Relaxed structures from a DFT study of the Pd vacancy on Si-terminated MnP-type PdSi(001)

They can include metastable forms and reference structures, such as a clean host or a free molecule. Learned potentials proposed many of the starting structures, and made any amorphous part.

A slab (Pd35Si42), relaxed in r2SCAN with the first 36 atoms held:
77
Lattice="10.3501 5.5832 0 0 11.1664 0 0 0 24" pbc="T T F"
Si 0.863 4.601 6.5
Si 4.313 4.601 6.5
Si 7.763 4.601 6.5
Si 0.863 10.184 6.5
Si 4.313 10.184 6.5
Si 7.763 10.184 6.5
Pd 2.588 2.808 7.228
Pd 2.588 8.391 7.228
Pd 6.038 8.391 7.228
Pd 9.488 8.391 7.228
Pd 6.038 13.975 7.228
Pd 9.488 13.975 7.228
Pd 2.588 5.6 7.951
Pd 6.038 5.6 7.951
Pd 9.488 5.6 7.951
Pd 2.588 11.183 7.951
Pd 6.038 11.183 7.951
Pd 9.488 11.183 7.951
Si 0.863 1.809 8.679
Si 0.863 7.392 8.679
Si 4.313 7.393 8.679
Si 7.763 7.393 8.679
Si 4.313 12.976 8.679
Si 7.763 12.976 8.679
Si 2.588 3.774 9.565
Si 6.038 3.774 9.565
Si 2.588 9.357 9.565
Si 6.038 9.357 9.565
Si 9.488 9.357 9.565
Si 9.488 14.94 9.565
Pd 0.863 5.567 10.294
Pd 4.313 5.567 10.294
Pd 7.763 5.567 10.294
Pd 0.863 11.15 10.294
Pd 4.313 11.15 10.294
Pd 7.763 11.15 10.294
Pd 4.339 2.746 10.924
Pd 0.834 2.789 10.971
Pd 0.922 8.361 11.038
Pd 4.256 8.366 10.952
Pd 7.743 8.364 10.96
Pd 7.824 13.927 10.988
Si 9.501 6.603 11.732
Si 6.019 12.125 11.721
Si 2.605 6.529 11.828
Si 6.04 6.5 11.754
Si 2.531 12.014 11.917
Si 9.495 12.115 11.852
Si 4.389 4.514 12.596
Si 7.587 10.206 12.614
Si 7.828 4.548 12.666
Si 4.103 10.262 12.723
Si 0.797 4.613 12.785
Si 1.065 10.146 12.828
Pd 2.616 2.853 13.134
Pd 5.91 8.43 13.133
Pd 6.088 13.991 13.203
Pd 9.402 8.496 13.263
Pd 9.595 14.032 13.324
Pd 2.813 8.352 13.455
Pd 2.749 5.475 14.127
Pd 9.48 5.779 14.099
Pd 5.824 11.239 14.092
Pd 6.038 5.446 14.175
Pd 9.041 11.199 14.275
Si 7.556 7.296 14.584
Si 4.263 13.033 14.811
Si 4.589 7.292 14.949
Si 0.772 6.414 15.043
Si 7.947 13.266 15.055
Si 1.195 8.676 15.195
Si 0.154 2.1 15.357
Si 2.322 3.231 15.479
Si 6.076 9.211 15.534
Si 5.988 3.349 15.596
Si 8.677 9.183 15.67
Si 9.47 15.131 15.664

A slab (Pd35Si42), relaxed in r2SCAN with the first 36 atoms held:
77
Lattice="10.3501 5.5832 0 0 11.1664 0 0 0 24" pbc="T T F"
Si 0.863 4.601 6.5
Si 4.313 4.601 6.5
Si 7.763 4.601 6.5
Si 0.863 10.184 6.5
Si 4.313 10.184 6.5
Si 7.763 10.184 6.5
Pd 2.588 2.808 7.228
Pd 2.588 8.391 7.228
Pd 6.038 8.391 7.228
Pd 9.488 8.391 7.228
Pd 6.038 13.975 7.228
Pd 9.488 13.975 7.228
Pd 2.588 5.6 7.951
Pd 6.038 5.6 7.951
Pd 9.488 5.6 7.951
Pd 2.588 11.183 7.951
Pd 6.038 11.183 7.951
Pd 9.488 11.183 7.951
Si 0.863 1.809 8.679
Si 0.863 7.392 8.679
Si 4.313 7.393 8.679
Si 7.763 7.393 8.679
Si 4.313 12.976 8.679
Si 7.763 12.976 8.679
Si 2.588 3.774 9.565
Si 6.038 3.774 9.565
Si 2.588 9.357 9.565
Si 6.038 9.357 9.565
Si 9.488 9.357 9.565
Si 9.488 14.94 9.565
Pd 0.863 5.567 10.294
Pd 4.313 5.567 10.294
Pd 7.763 5.567 10.294
Pd 0.863 11.15 10.294
Pd 4.313 11.15 10.294
Pd 7.763 11.15 10.294
Pd 4.316 2.755 10.914
Pd 0.862 2.781 10.973
Pd 0.922 8.361 11.001
Pd 4.255 8.362 10.973
Pd 7.75 8.37 10.97
Pd 7.806 13.945 10.967
Si 6.019 12.122 11.737
Si 2.582 6.526 11.804
Si 6.044 6.511 11.753
Si 9.506 6.566 11.758
Si 9.475 12.126 11.805
Si 2.578 12.059 11.87
Si 4.374 4.548 12.621
Si 0.851 4.585 12.738
Si 7.854 4.564 12.698
Si 7.621 10.197 12.657
Si 1.117 10.195 12.752
Si 4.053 10.197 12.761
Pd 2.667 2.861 13.181
Pd 5.936 8.399 13.177
Pd 9.473 8.476 13.237
Pd 6.039 14.03 13.159
Pd 9.592 14.051 13.248
Pd 2.658 8.319 13.444
Pd 2.703 5.509 14.11
Pd 9.694 5.696 14.142
Pd 5.801 11.182 14.071
Pd 6.077 5.521 14.152
Pd 9.194 11.237 14.215
Si 7.714 7.268 14.561
Si 0.756 6.87 14.886
Si 4.491 13.064 14.938
Si 4.46 7.421 15.029
Si 0.325 2.096 15.287
Si 8.573 13.382 15.389
Si 2.504 3.226 15.53
Si 6.19 9.191 15.513
Si 0.075 9.364 15.509
Si 6.378 14.535 15.489
Si 8.812 9.209 15.617
Si 2.181 8.309 16.01

A slab (Pd35Si42), relaxed in r2SCAN with the first 36 atoms held:
77
Lattice="10.3501 5.5832 0 0 11.1664 0 0 0 24" pbc="T T F"
Si 0.863 4.601 6.5
Si 4.313 4.601 6.5
Si 7.763 4.601 6.5
Si 0.863 10.184 6.5
Si 4.313 10.184 6.5
Si 7.763 10.184 6.5
Pd 2.588 2.808 7.228
Pd 2.588 8.391 7.228
Pd 6.038 8.391 7.228
Pd 9.488 8.391 7.228
Pd 6.038 13.975 7.228
Pd 9.488 13.975 7.228
Pd 2.588 5.6 7.951
Pd 6.038 5.6 7.951
Pd 9.488 5.6 7.951
Pd 2.588 11.183 7.951
Pd 6.038 11.183 7.951
Pd 9.488 11.183 7.951
Si 0.863 1.809 8.679
Si 0.863 7.392 8.679
Si 4.313 7.393 8.679
Si 7.763 7.393 8.679
Si 4.313 12.976 8.679
Si 7.763 12.976 8.679
Si 2.588 3.774 9.565
Si 6.038 3.774 9.565
Si 2.588 9.357 9.565
Si 6.038 9.357 9.565
Si 9.488 9.357 9.565
Si 9.488 14.94 9.565
Pd 0.863 5.567 10.294
Pd 4.313 5.567 10.294
Pd 7.763 5.567 10.294
Pd 0.863 11.15 10.294
Pd 4.313 11.15 10.294
Pd 7.763 11.15 10.294
Pd 0.857 2.773 10.931
Pd 7.788 13.913 10.922
Pd 4.27 2.788 10.972
Pd 0.925 8.362 10.985
Pd 7.721 8.373 11.028
Pd 4.322 8.356 11.052
Si 9.497 6.503 11.744
Si 9.462 12.123 11.725
Si 2.598 12.156 11.75
Si 6.05 6.535 11.804
Si 2.589 6.558 11.817
Si 6.051 12.042 11.865
Si 7.805 4.546 12.585
Si 0.709 4.632 12.598
Si 0.945 10.186 12.718
Si 4.604 10.222 12.674
Si 4.232 4.58 12.783
Si 7.544 10.155 12.787
Pd 6.066 14.029 13.129
Pd 2.452 2.886 13.239
Pd 9.586 8.36 13.203
Pd 9.529 14.036 13.158
Pd 2.516 8.375 13.42
Pd 6.011 8.303 13.513
Pd 6.192 5.486 14.136
Pd 2.826 11.275 14.065
Pd 9.273 11.263 14.117
Pd 2.235 5.608 14.175
Pd 9.406 5.569 14.16
Si 0.896 1.495 14.723
Si 4.338 6.813 14.699
Si 7.726 13.097 14.826
Si 7.968 7.444 14.869
Si 0.672 7.453 14.978
Si 4.285 9.502 15.037
Si 3.533 2.092 15.371
Si 5.724 3.271 15.456
Si 9.518 9.287 15.529
Si 9.386 14.678 15.559
Si 1.684 3.571 15.681
Si 2.799 7.856 16.053

A slab (Pd35Si42), relaxed in r2SCAN with the first 36 atoms held:
77
Lattice="10.3501 5.5832 0 0 11.1664 0 0 0 24" pbc="T T F"
Si 0.863 4.601 6.5
Si 4.313 4.601 6.5
Si 7.763 4.601 6.5
Si 0.863 10.184 6.5
Si 4.313 10.184 6.5
Si 7.763 10.184 6.5
Pd 2.588 2.808 7.228
Pd 2.588 8.391 7.228
Pd 6.038 8.391 7.228
Pd 9.488 8.391 7.228
Pd 6.038 13.975 7.228
Pd 9.488 13.975 7.228
Pd 2.588 5.6 7.951
Pd 6.038 5.6 7.951
Pd 9.488 5.6 7.951
Pd 2.588 11.183 7.951
Pd 6.038 11.183 7.951
Pd 9.488 11.183 7.951
Si 0.863 1.809 8.679
Si 0.863 7.392 8.679
Si 4.313 7.393 8.679
Si 7.763 7.393 8.679
Si 4.313 12.976 8.679
Si 7.763 12.976 8.679
Si 2.588 3.774 9.565
Si 6.038 3.774 9.565
Si 2.588 9.357 9.565
Si 6.038 9.357 9.565
Si 9.488 9.357 9.565
Si 9.488 14.94 9.565
Pd 0.863 5.567 10.294
Pd 4.313 5.567 10.294
Pd 7.763 5.567 10.294
Pd 0.863 11.15 10.294
Pd 4.313 11.15 10.294
Pd 7.763 11.15 10.294
Pd 4.309 2.755 10.914
Pd 0.82 2.778 10.967
Pd 0.875 8.37 10.97
Pd 4.37 8.362 10.973
Pd 7.703 8.361 11.001
Pd 7.763 13.948 10.973
Si 2.606 12.122 11.737
Si 2.581 6.511 11.754
Si 6.043 6.526 11.803
Si 9.5 6.543 11.806
Si 9.469 12.149 11.758
Si 6.047 12.06 11.869
Si 4.251 4.549 12.62
Si 0.771 4.563 12.699
Si 7.774 4.585 12.738
Si 1.004 10.197 12.657
Si 4.573 10.197 12.76
Si 7.507 10.196 12.753
Pd 2.588 2.864 13.159
Pd 2.691 8.4 13.177
Pd 9.382 8.468 13.249
Pd 5.956 14.027 13.181
Pd 9.501 14.06 13.237
Pd 5.967 8.319 13.444
Pd 5.924 5.51 14.109
Pd 2.826 11.182 14.071
Pd 9.282 11.279 14.142
Pd 2.548 5.521 14.152
Pd 9.782 5.653 14.216
Si 0.911 7.269 14.559
Si 7.87 6.871 14.887
Si 4.135 13.064 14.939
Si 4.167 7.422 15.03
Si 8.302 13.262 15.288
Si 0.05 2.215 15.39
Si 2.246 3.368 15.489
Si 2.436 9.191 15.513
Si 8.55 9.365 15.51
Si 6.121 14.392 15.53
Si 10.163 14.793 15.617
Si 6.443 8.308 16.008

A slab (Pd35Si42), relaxed in r2SCAN with the first 36 atoms held:
77
Lattice="10.3501 5.5832 0 0 11.1664 0 0 0 24" pbc="T T F"
Si 0.863 4.601 6.5
Si 4.313 4.601 6.5
Si 7.763 4.601 6.5
Si 0.863 10.184 6.5
Si 4.313 10.184 6.5
Si 7.763 10.184 6.5
Pd 2.588 2.808 7.228
Pd 2.588 8.391 7.228
Pd 6.038 8.391 7.228
Pd 9.488 8.391 7.228
Pd 6.038 13.975 7.228
Pd 9.488 13.975 7.228
Pd 2.588 5.6 7.951
Pd 6.038 5.6 7.951
Pd 9.488 5.6 7.951
Pd 2.588 11.183 7.951
Pd 6.038 11.183 7.951
Pd 9.488 11.183 7.951
Si 0.863 1.809 8.679
Si 0.863 7.392 8.679
Si 4.313 7.393 8.679
Si 7.763 7.393 8.679
Si 4.313 12.976 8.679
Si 7.763 12.976 8.679
Si 2.588 3.774 9.565
Si 6.038 3.774 9.565
Si 2.588 9.357 9.565
Si 6.038 9.357 9.565
Si 9.488 9.357 9.565
Si 9.488 14.94 9.565
Pd 0.863 5.567 10.294
Pd 4.313 5.567 10.294
Pd 7.763 5.567 10.294
Pd 0.863 11.15 10.294
Pd 4.313 11.15 10.294
Pd 7.763 11.15 10.294
Pd 0.836 2.746 10.924
Pd 4.341 2.789 10.971
Pd 7.701 8.344 10.988
Pd 0.92 8.366 10.952
Pd 4.254 8.361 11.037
Pd 7.782 13.947 10.96
Si 9.506 6.542 11.722
Si 6.024 12.186 11.732
Si 2.571 6.529 11.828
Si 9.485 12.084 11.753
Si 6.03 6.531 11.852
Si 2.644 12.014 11.917
Si 0.786 4.514 12.595
Si 7.938 4.622 12.614
Si 7.697 10.132 12.666
Si 1.072 10.262 12.723
Si 4.377 4.612 12.785
Si 4.111 10.145 12.828
Pd 2.558 2.853 13.133
Pd 9.614 14.012 13.133
Pd 9.438 8.409 13.203
Pd 5.931 8.448 13.324
Pd 6.123 14.079 13.263
Pd 2.363 8.352 13.456
Pd 2.424 5.475 14.127
Pd 9.702 5.656 14.092
Pd 6.044 11.362 14.099
Pd 9.489 11.03 14.174
Pd 6.484 5.616 14.275
Si 7.969 12.878 14.584
Si 0.912 1.867 14.811
Si 0.587 7.293 14.95
Si 4.402 6.412 15.043
Si 7.578 7.683 15.054
Si 3.982 8.675 15.195
Si 5.023 13.267 15.357
Si 2.854 3.231 15.479
Si 9.449 14.795 15.534
Si 9.537 8.932 15.596
Si 6.056 9.548 15.664
Si 6.849 14.766 15.67

A slab (Pd48Si56), relaxed in r2SCAN with the first 48 atoms held:
104
Lattice="6.9001 -11.1664 0 6.9001 11.1664 0 0 0 24" pbc="T T F"
Si 4.313 -6.566 6.5
Si 7.763 -6.566 6.5
Si 0.863 -0.982 6.5
Si 4.313 -0.982 6.5
Si 7.763 -0.982 6.5
Si 11.213 -0.982 6.5
Si 4.313 4.601 6.5
Si 7.763 4.601 6.5
Pd 6.038 -8.358 7.228
Pd 2.587 -2.775 7.228
Pd 6.038 -2.775 7.228
Pd 9.488 -2.775 7.228
Pd 2.587 2.808 7.228
Pd 6.038 2.808 7.228
Pd 9.488 2.808 7.228
Pd 6.038 8.391 7.228
Pd 6.038 -5.567 7.951
Pd 9.488 -5.567 7.951
Pd 2.587 0.017 7.951
Pd 6.038 0.016 7.951
Pd 9.488 0.017 7.951
Pd 12.938 0.017 7.951
Pd 6.038 5.6 7.951
Pd 9.488 5.6 7.951
Si 7.763 -9.357 8.679
Si 4.313 -3.774 8.679
Si 7.763 -3.774 8.679
Si 11.213 -3.774 8.679
Si 4.313 1.809 8.679
Si 7.763 1.809 8.679
Si 11.213 1.809 8.679
Si 7.763 7.393 8.679
Si 6.038 -7.393 9.565
Si 2.587 -1.809 9.565
Si 6.038 -1.809 9.565
Si 9.488 -1.809 9.565
Si 2.587 3.774 9.565
Si 6.038 3.774 9.565
Si 9.488 3.774 9.565
Si 6.038 9.357 9.565
Pd 4.313 -5.6 10.294
Pd 7.763 -5.6 10.294
Pd 0.863 -0.016 10.294
Pd 4.313 -0.016 10.294
Pd 7.763 -0.017 10.294
Pd 11.213 -0.017 10.294
Pd 4.313 5.567 10.294
Pd 7.763 5.567 10.294
Pd 7.763 -8.388 10.965
Pd 4.313 -2.804 10.965
Pd 7.763 -2.804 10.965
Pd 11.213 -2.804 10.965
Pd 4.313 2.779 10.965
Pd 7.763 2.779 10.965
Pd 11.213 2.779 10.965
Pd 7.763 8.362 10.965
Si 6.038 -4.636 11.77
Si 9.488 -4.636 11.77
Si 2.587 0.947 11.77
Si 6.038 0.947 11.77
Si 9.488 0.947 11.77
Si 12.938 0.947 11.77
Si 6.038 6.53 11.77
Si 9.488 6.53 11.77
Si 4.313 -6.572 12.692
Si 7.763 -6.572 12.692
Si 0.863 -0.989 12.692
Si 4.313 -0.989 12.692
Si 7.763 -0.989 12.692
Si 11.213 -0.989 12.692
Si 4.313 4.594 12.692
Si 7.763 4.594 12.692
Pd 6.038 -8.32 13.213
Pd 2.587 -2.737 13.213
Pd 6.038 -2.737 13.213
Pd 9.488 -2.737 13.213
Pd 2.587 2.846 13.213
Pd 6.038 2.846 13.213
Pd 9.488 2.846 13.213
Pd 6.038 8.429 13.213
Pd 6.038 -5.561 14.174
Pd 9.488 -5.561 14.174
Pd 2.587 0.022 14.174
Pd 6.038 0.022 14.174
Pd 9.488 0.022 14.174
Pd 12.938 0.022 14.174
Pd 6.038 5.606 14.174
Pd 9.488 5.606 14.174
Si 7.763 -9.314 14.902
Si 4.313 -3.731 14.902
Si 7.763 -3.731 14.902
Si 11.213 -3.731 14.902
Si 4.313 1.853 14.902
Si 7.763 1.853 14.902
Si 11.213 1.853 14.902
Si 7.763 7.436 14.902
Si 6.038 -7.7 15.591
Si 2.587 -2.117 15.591
Si 6.038 -2.117 15.591
Si 9.488 -2.117 15.591
Si 2.587 3.466 15.591
Si 6.038 3.466 15.591
Si 9.488 3.466 15.591
Si 6.038 9.05 15.591

A slab (Pd35Si42), relaxed in r2SCAN with the first 36 atoms held:
77
Lattice="10.3501 5.5832 0 0 11.1664 0 0 0 24" pbc="T T F"
Si 0.863 4.601 6.5
Si 4.313 4.601 6.5
Si 7.763 4.601 6.5
Si 0.863 10.184 6.5
Si 4.313 10.184 6.5
Si 7.763 10.184 6.5
Pd 2.588 2.808 7.228
Pd 2.588 8.391 7.228
Pd 6.038 8.391 7.228
Pd 9.488 8.391 7.228
Pd 6.038 13.975 7.228
Pd 9.488 13.975 7.228
Pd 2.588 5.6 7.951
Pd 6.038 5.6 7.951
Pd 9.488 5.6 7.951
Pd 2.588 11.183 7.951
Pd 6.038 11.183 7.951
Pd 9.488 11.183 7.951
Si 0.863 1.809 8.679
Si 0.863 7.392 8.679
Si 4.313 7.393 8.679
Si 7.763 7.393 8.679
Si 4.313 12.976 8.679
Si 7.763 12.976 8.679
Si 2.588 3.774 9.565
Si 6.038 3.774 9.565
Si 2.588 9.357 9.565
Si 6.038 9.357 9.565
Si 9.488 9.357 9.565
Si 9.488 14.94 9.565
Pd 0.863 5.567 10.294
Pd 4.313 5.567 10.294
Pd 7.763 5.567 10.294
Pd 0.863 11.15 10.294
Pd 4.313 11.15 10.294
Pd 7.763 11.15 10.294
Pd 0.859 2.769 10.948
Pd 4.315 2.769 10.948
Pd 0.888 8.358 11.033
Pd 4.287 8.358 11.034
Pd 7.695 8.36 10.979
Pd 7.83 13.943 10.979
Si 9.489 6.552 11.719
Si 6.036 12.136 11.718
Si 2.587 6.514 11.807
Si 6.047 6.525 11.813
Si 2.587 12.121 11.811
Si 9.479 12.108 11.813
Si 1.154 10.255 12.637
Si 4.018 10.256 12.637
Si 0.813 4.567 12.657
Si 4.363 4.567 12.657
Si 7.934 4.586 12.709
Si 7.592 10.169 12.708
Pd 2.588 2.839 13.214
Pd 9.445 8.459 13.151
Pd 6.08 14.043 13.151
Pd 6.019 8.327 13.408
Pd 2.586 8.352 13.423
Pd 9.508 13.911 13.406
Pd 2.587 5.458 14.069
Pd 9.779 5.744 14.082
Pd 5.748 11.33 14.081
Pd 6.189 5.534 14.188
Pd 9.337 11.116 14.188
Si 7.699 12.86 14.75
Si 7.828 7.277 14.751
Si 0.859 7.029 14.945
Si 4.314 7.03 14.942
Si 0.652 2.069 15.003
Si 0.704 9.541 15.048
Si 4.475 9.545 15.044
Si 4.527 13.236 15.006
Si 2.589 3.313 15.604
Si 6.372 3.486 15.572
Si 9.157 9.069 15.573
Si 2.593 8.551 16.06

A slab (Pd35Si42), relaxed in r2SCAN with the first 36 atoms held:
77
Lattice="10.3501 5.5832 0 0 11.1664 0 0 0 24" pbc="T T F"
Si 0.863 4.601 6.5
Si 4.313 4.601 6.5
Si 7.763 4.601 6.5
Si 0.863 10.184 6.5
Si 4.313 10.184 6.5
Si 7.763 10.184 6.5
Pd 2.588 2.808 7.228
Pd 2.588 8.391 7.228
Pd 6.038 8.391 7.228
Pd 9.488 8.391 7.228
Pd 6.038 13.975 7.228
Pd 9.488 13.975 7.228
Pd 2.588 5.6 7.951
Pd 6.038 5.6 7.951
Pd 9.488 5.6 7.951
Pd 2.588 11.183 7.951
Pd 6.038 11.183 7.951
Pd 9.488 11.183 7.951
Si 0.863 1.809 8.679
Si 0.863 7.392 8.679
Si 4.313 7.393 8.679
Si 7.763 7.393 8.679
Si 4.313 12.976 8.679
Si 7.763 12.976 8.679
Si 2.588 3.774 9.565
Si 6.038 3.774 9.565
Si 2.588 9.357 9.565
Si 6.038 9.357 9.565
Si 9.488 9.357 9.565
Si 9.488 14.94 9.565
Pd 0.863 5.567 10.294
Pd 4.313 5.567 10.294
Pd 7.763 5.567 10.294
Pd 0.863 11.15 10.294
Pd 4.313 11.15 10.294
Pd 7.763 11.15 10.294
Pd 7.798 13.939 10.94
Pd 0.841 2.778 10.952
Pd 4.34 2.768 10.96
Pd 0.853 8.353 10.97
Pd 4.288 8.361 11.049
Pd 7.738 8.366 10.953
Si 9.498 6.572 11.743
Si 2.594 6.511 11.823
Si 6.042 6.558 11.793
Si 2.563 12.121 11.775
Si 6.023 12.076 11.773
Si 9.479 12.098 11.795
Si 7.881 4.612 12.648
Si 4.381 4.533 12.704
Si 0.883 4.567 12.688
Si 1.009 10.192 12.712
Si 3.78 10.229 12.655
Si 7.632 10.216 12.734
Pd 2.605 2.848 13.176
Pd 9.425 8.502 13.176
Pd 6.149 13.974 13.192
Pd 9.477 14.036 13.212
Pd 2.414 8.314 13.392
Pd 6.28 8.299 13.395
Pd 2.657 5.464 14.136
Pd 6.133 5.484 14.072
Pd 9.704 5.777 14.13
Pd 5.535 11.077 14.123
Pd 9.522 11.206 14.174
Si 0.886 2.01 14.831
Si 4.379 9.036 14.787
Si 7.464 12.329 14.854
Si 8.031 7.41 15.059
Si 0.473 7.53 15.059
Si 4.941 13.149 15.239
Si 2.881 3.306 15.535
Si 6.913 14.556 15.52
Si 9.291 15.045 15.52
Si 9.583 9.166 15.579
Si 5.757 7.262 15.701
Si 2.751 7.412 15.721
